Relaxed structures: C2/m TaSb2(001) on Fd-3m Gd2Sn2O7(110)

4 cells of TaSb2(001) on 1 of Gd2Sn2O7(110), with [010] along [1-10]; the film is strained by +1.8% and +0.4% in the plane and −0.7% along its normal. The learned potential PET-MAD placed the film on the substrate, for up to three pairs of terminations. DFT then relaxed up to 6 Å on each side of the interface, with the rest of the substrate held and the rest of the film rigid, and the same atoms of each slab alone.

The interface (20 Gd, 70 O, 32 Sb, 20 Sn and 16 Ta atoms), relaxed in r2SCAN+rVV10:
158
Lattice="7.375 0 0 0 10.4299 0 0 0 46.08" pbc="T T F"
O 1.717 2.606 6.694
O 5.655 2.608 6.695
Sn 7.374 3.713 6.953
Gd 3.686 3.908 7.001
O 1.496 5.179 7.117
O 5.879 5.178 7.118
O 3.687 5.889 8.351
O 3.686 10.334 8.641
Gd 1.851 1.314 8.723
Gd 5.525 1.315 8.721
Sn 1.758 6.423 8.687
Sn 5.617 6.423 8.687
O 0 7.39 8.655
O 7.374 0.163 8.809
O 3.686 2.787 8.769
O -0.001 2.985 8.797
O 2.146 7.835 10.105
O 5.227 7.836 10.105
O 1.62 5.188 10.278
O 5.757 5.188 10.278
Gd 0 9.181 10.424
Sn 3.687 9.184 10.38
Sn 0.001 3.899 10.566
Gd 3.689 3.805 10.671
O 1.586 2.621 10.84
O 5.789 2.622 10.842
O 2.111 10.4 10.84
O 5.262 10.401 10.841
O 0 0.397 12.36
Sn 1.844 1.304 12.36
Sn 5.531 1.304 12.36
O 3.688 2.21 12.36
O 0 4.818 12.36
O 3.688 5.215 12.36
Gd 1.844 6.519 12.36
Gd 5.531 6.519 12.36
O 0 7.822 12.36
O 3.688 8.22 12.36
O 2.125 0 13.923
O 5.25 0 13.923
O 1.563 2.608 13.923
O 5.812 2.608 13.923
Sn 0 3.911 14.204
Gd 3.688 3.911 14.204
Gd 0 9.126 14.204
Sn 3.688 9.126 14.204
O 1.563 5.215 14.485
O 5.812 5.215 14.485
O 2.125 7.822 14.485
O 5.25 7.822 14.485
O 0 0 16.047
Gd 1.844 1.304 16.047
Gd 5.531 1.304 16.047
O 3.688 2.608 16.047
O 0 3.005 16.047
O 3.688 5.612 16.047
Sn 1.844 6.519 16.047
Sn 5.531 6.519 16.047
O 0 7.425 16.047
O 3.688 10.033 16.047
O 1.563 5.215 17.61
O 5.812 5.215 17.61
O 2.125 7.822 17.61
O 5.25 7.822 17.61
Sn 0 3.911 17.891
Gd 3.688 3.911 17.891
Gd 0 9.126 17.891
Sn 3.688 9.126 17.891
O 2.125 0 18.172
O 5.25 0 18.172
O 1.563 2.608 18.172
O 5.812 2.608 18.172
O 0.003 0.418 19.685
Sn 1.835 1.282 19.715
Sn 5.547 1.28 19.714
O 3.692 2.207 19.744
O 7.363 4.822 19.726
O 3.692 5.27 19.666
Gd 1.851 6.568 19.715
Gd 5.523 6.577 19.759
O 0.005 7.847 19.775
O 3.675 8.244 19.802
O 2.112 10.377 21.245
O 5.276 10.374 21.242
O 1.55 2.6 21.264
O 5.84 2.591 21.269
Gd 3.7 3.909 21.43
Sn 7.371 3.923 21.555
Gd 0.009 9.109 21.733
Sn 3.689 9.146 21.733
O 1.603 5.217 21.77
O 5.773 5.222 21.831
O 5.207 7.806 22.02
O 2.151 7.824 22.063
Gd 1.892 1.291 23.243
Gd 5.517 1.268 23.244
O 0.023 0.172 23.333
O 3.733 2.77 23.273
Sn 1.704 6.392 23.444
O 3.7 10.321 23.427
O 0.05 3.103 23.457
Sn 5.591 6.471 23.521
O 7.345 7.501 23.464
O 3.672 5.638 23.592
Gd 3.795 3.929 25.034
Sn 0.011 4.422 25.044
O 4.712 7.583 25.273
O 2.206 2.337 25.39
O 5.383 2.348 25.401
O 1.945 7.926 25.948
Ta 3.679 7.598 26.753
Ta 6.013 2.341 27.15
Ta 1.736 2.306 27.172
Ta 0.475 7.51 27.213
Sb 3.845 0.122 27.541
Sb 0.176 -0.001 27.645
Sb 5.759 5.357 27.629
Sb 2.075 5.209 27.721
Sb 3.897 2.967 29.146
Sb 5.684 8.203 29.11
Sb 2.064 8.19 29.379
Sb 0.182 3.017 29.48
Ta 2.058 0.758 29.786
Ta 5.688 0.761 29.76
Ta 0.201 5.981 29.812
Ta 3.898 6.002 29.809
Sb 2.038 5.07 31.787
Sb 5.726 5.07 31.787
Sb 0.194 10.284 31.787
Sb 3.882 10.284 31.787
Sb 2.038 2.285 32.27
Sb 5.726 2.285 32.27
Sb 0.195 7.5 32.27
Sb 3.882 7.5 32.27
Ta 0.195 1.376 34.248
Ta 3.882 1.376 34.248
Ta 2.039 6.591 34.248
Ta 5.726 6.591 34.248
Sb 0.195 4.363 34.801
Sb 3.882 4.363 34.801
Sb 2.038 9.578 34.801
Sb 5.726 9.578 34.801
Sb 2.041 2.084 36.428
Sb 5.728 2.084 36.428
Sb 0.197 7.299 36.428
Sb 3.885 7.299 36.428
Ta 2.04 5.059 36.932
Ta 5.728 5.059 36.932
Ta 0.196 10.274 36.932
Ta 3.884 10.274 36.932
Sb 0.195 4.083 38.958
Sb 3.882 4.083 38.958
Sb 2.038 9.298 38.958
Sb 5.726 9.298 38.958
Sb 0.191 1.057 39.576
Sb 3.879 1.057 39.576
Sb 2.035 6.272 39.576
Sb 5.722 6.272 39.576

The strained slab of C2/m TaSb2(001) alone (32 Sb and 16 Ta atoms), relaxed in r2SCAN+rVV10:
48
Lattice="7.375 0 0 0 10.4299 0 0 0 25.6" pbc="T T F"
Sb 0.143 0.035 6.641
Sb 3.831 0.036 6.641
Sb 5.675 5.25 6.641
Sb 1.987 5.25 6.64
Ta 1.986 2.182 6.739
Ta 5.676 2.182 6.739
Ta 0.142 7.397 6.739
Ta 3.832 7.396 6.739
Sb 0.143 3.102 8.624
Sb 3.831 3.102 8.622
Sb 1.987 8.317 8.623
Sb 5.674 8.317 8.623
Ta 1.987 0.85 9.052
Ta 5.674 0.85 9.052
Ta 0.144 6.065 9.052
Ta 3.83 6.065 9.052
Sb 1.987 5.142 11.093
Sb 5.674 5.142 11.093
Sb 0.143 10.357 11.093
Sb 3.831 10.357 11.093
Sb 1.987 2.358 11.576
Sb 5.675 2.358 11.576
Sb 0.143 7.573 11.576
Sb 3.831 7.573 11.576
Ta 0.143 1.449 13.554
Ta 3.831 1.449 13.554
Ta 1.987 6.663 13.554
Ta 5.675 6.663 13.554
Sb 0.143 4.436 14.107
Sb 3.831 4.436 14.107
Sb 1.987 9.65 14.107
Sb 5.675 9.65 14.107
Sb 1.99 2.157 15.734
Sb 5.677 2.157 15.734
Sb 0.146 7.372 15.734
Sb 3.833 7.372 15.734
Ta 1.989 5.131 16.238
Ta 5.676 5.131 16.238
Ta 0.145 10.346 16.238
Ta 3.832 10.346 16.238
Sb 0.143 4.156 18.264
Sb 3.831 4.156 18.264
Sb 1.987 9.371 18.264
Sb 5.675 9.371 18.264
Sb 0.14 1.129 18.882
Sb 3.827 1.129 18.882
Sb 1.984 6.344 18.882
Sb 5.671 6.344 18.882

The interface (20 Gd, 70 O, 32 Sb, 20 Sn and 16 Ta atoms), relaxed in r2SCAN+rVV10:
158
Lattice="7.375 0 0 0 10.4299 0 0 0 48" pbc="T T F"
O 1.717 2.606 7.313
O 5.655 2.608 7.314
Sn 7.374 3.713 7.572
Gd 3.686 3.908 7.62
O 1.496 5.179 7.736
O 5.879 5.178 7.736
O 3.687 5.889 8.97
Gd 1.851 1.314 9.341
Gd 5.525 1.315 9.34
Sn 1.758 6.423 9.306
Sn 5.617 6.423 9.306
O 0 7.39 9.273
O 3.686 10.334 9.26
O 7.374 0.163 9.428
O 3.686 2.787 9.387
O -0.001 2.985 9.416
O 2.146 7.835 10.723
O 5.227 7.836 10.724
O 1.62 5.188 10.897
O 5.757 5.188 10.897
Gd 0 9.181 11.042
Sn 3.687 9.184 10.999
Sn 0.001 3.899 11.184
Gd 3.689 3.805 11.289
O 1.586 2.621 11.459
O 5.789 2.622 11.46
O 2.111 10.4 11.459
O 5.262 10.401 11.459
O 0 0.397 12.979
Sn 1.844 1.304 12.979
Sn 5.531 1.304 12.979
O 3.688 2.21 12.979
O 0 4.818 12.979
O 3.688 5.215 12.979
Gd 1.844 6.519 12.979
Gd 5.531 6.519 12.979
O 0 7.822 12.979
O 3.688 8.22 12.979
O 2.125 0 14.541
O 5.25 0 14.541
O 1.563 2.608 14.541
O 5.812 2.608 14.541
Sn 0 3.911 14.822
Gd 3.688 3.911 14.822
Gd 0 9.126 14.822
Sn 3.688 9.126 14.822
O 1.563 5.215 15.103
O 5.812 5.215 15.103
O 2.125 7.822 15.103
O 5.25 7.822 15.103
O 0 0 16.666
Gd 1.844 1.304 16.666
Gd 5.531 1.304 16.666
O 3.688 2.608 16.666
O 0 3.005 16.666
O 3.688 5.612 16.666
Sn 1.844 6.519 16.666
Sn 5.531 6.519 16.666
O 0 7.425 16.666
O 3.688 10.033 16.666
O 1.563 5.215 18.229
O 5.812 5.215 18.229
O 2.125 7.822 18.229
O 5.25 7.822 18.229
Sn 0 3.911 18.51
Gd 3.688 3.911 18.51
Gd 0 9.126 18.51
Sn 3.688 9.126 18.51
O 2.125 0 18.791
O 5.25 0 18.791
O 1.563 2.608 18.791
O 5.812 2.608 18.791
O 0.001 0.411 20.305
Sn 1.829 1.283 20.332
Sn 5.547 1.283 20.332
O 3.688 2.208 20.348
O 3.688 5.281 20.276
Gd 1.846 6.569 20.335
Gd 5.53 6.569 20.334
O 0 4.81 20.364
O 0 7.845 20.386
O 3.688 8.239 20.423
O 2.105 10.386 21.846
O 5.27 10.385 21.846
O 1.542 2.606 21.881
O 5.834 2.607 21.881
Gd 3.688 3.88 22.024
Sn 0.001 3.908 22.221
Gd 0.001 9.144 22.344
Sn 3.687 9.18 22.341
O 1.6 5.206 22.434
O 5.776 5.205 22.433
O 2.129 7.861 22.657
O 5.246 7.861 22.656
O 0.001 0.187 23.932
Gd 1.882 1.337 23.886
Gd 5.495 1.337 23.884
O 3.687 2.844 23.882
Sn 1.774 6.41 24.033
Sn 5.603 6.411 24.031
O 3.688 10.347 24.031
O 0.002 3.097 24.134
O 0.001 7.338 24.102
O 3.689 5.789 24.166
O 1.55 5.141 25.594
O 5.825 5.143 25.594
Gd 3.688 4.027 25.691
O 2.07 2.405 25.984
O 5.312 2.409 25.977
Sn 7.373 3.779 26.098
Sb 3.67 7.768 27.154
Sb 7.359 7.983 27.23
Sb 1.859 0.9 27.306
Sb 5.485 0.906 27.306
Ta 7.363 2.201 29.012
Ta 3.67 2.147 29.169
Ta 1.841 7.334 29.228
Ta 5.501 7.334 29.227
Sb 1.869 4.391 29.448
Sb 5.475 4.391 29.444
Sb 7.359 9.664 29.639
Sb 3.671 9.64 29.651
Sb 1.806 1.458 31.206
Sb 5.538 1.459 31.204
Sb 3.672 6.611 31.282
Sb 7.359 6.607 31.268
Ta 3.673 3.663 31.744
Ta 7.359 3.656 31.688
Ta 1.824 8.82 31.703
Ta 5.519 8.82 31.703
Sb 1.828 4.571 33.718
Sb 5.516 4.571 33.718
Sb 3.672 9.786 33.718
Sb 7.359 9.786 33.718
Sb 3.672 2.14 34.202
Sb 7.36 2.14 34.202
Sb 1.828 7.355 34.202
Sb 5.516 7.355 34.202
Ta 1.828 3.038 36.197
Ta 5.516 3.038 36.197
Ta 3.672 8.252 36.197
Ta 7.359 8.252 36.197
Sb 1.828 0.093 36.628
Sb 5.516 0.093 36.628
Sb 3.672 5.308 36.628
Sb 7.36 5.308 36.628
Sb 3.671 2.24 38.417
Sb 7.359 2.24 38.417
Sb 1.828 7.454 38.417
Sb 5.515 7.454 38.417
Ta 1.828 4.563 38.67
Ta 5.515 4.563 38.67
Ta 3.671 9.777 38.67
Ta 7.359 9.777 38.67
Sb 3.673 4.151 40.718
Sb 7.361 4.151 40.718
Sb 1.829 9.366 40.718
Sb 5.517 9.366 40.718

The strained slab of C2/m TaSb2(001) alone (32 Sb and 16 Ta atoms), relaxed in r2SCAN+rVV10:
48
Lattice="7.375 0 0 0 10.4299 0 0 0 26.88" pbc="T T F"
Sb 5.55 1.176 6.691
Sb 1.877 2.761 6.7
Sb 3.647 6.391 6.691
Sb 7.32 7.977 6.7
Ta 3.805 2.159 8.584
Ta 7.251 2.235 8.586
Ta 1.945 7.45 8.586
Ta 5.392 7.374 8.584
Sb 1.84 4.535 9.047
Sb 7.356 9.75 9.047
Sb 5.508 4.466 9.065
Sb 3.688 9.681 9.065
Sb 1.835 1.5 10.659
Sb 7.362 6.715 10.66
Sb 5.527 1.5 10.778
Sb 3.669 6.715 10.778
Ta 3.686 3.712 11.178
Ta 7.358 3.704 11.187
Ta 1.838 8.919 11.187
Ta 5.51 8.927 11.178
Sb 1.833 4.636 13.184
Sb 5.52 4.636 13.184
Sb 3.676 9.851 13.184
Sb 7.364 9.851 13.184
Sb 3.676 2.205 13.668
Sb 7.364 2.205 13.668
Sb 1.833 7.42 13.668
Sb 5.52 7.42 13.668
Ta 1.832 3.103 15.663
Ta 5.52 3.103 15.663
Ta 3.676 8.318 15.663
Ta 7.364 8.318 15.663
Sb 1.833 0.158 16.095
Sb 5.52 0.158 16.095
Sb 3.676 5.373 16.095
Sb 7.364 5.373 16.095
Sb 3.676 2.305 17.884
Sb 7.363 2.305 17.884
Sb 1.832 7.52 17.884
Sb 5.52 7.52 17.884
Ta 1.832 4.628 18.137
Ta 5.519 4.628 18.137
Ta 3.676 9.843 18.137
Ta 7.363 9.843 18.137
Sb 3.677 4.216 20.184
Sb 7.365 4.216 20.184
Sb 1.834 9.431 20.184
Sb 5.521 9.431 20.184
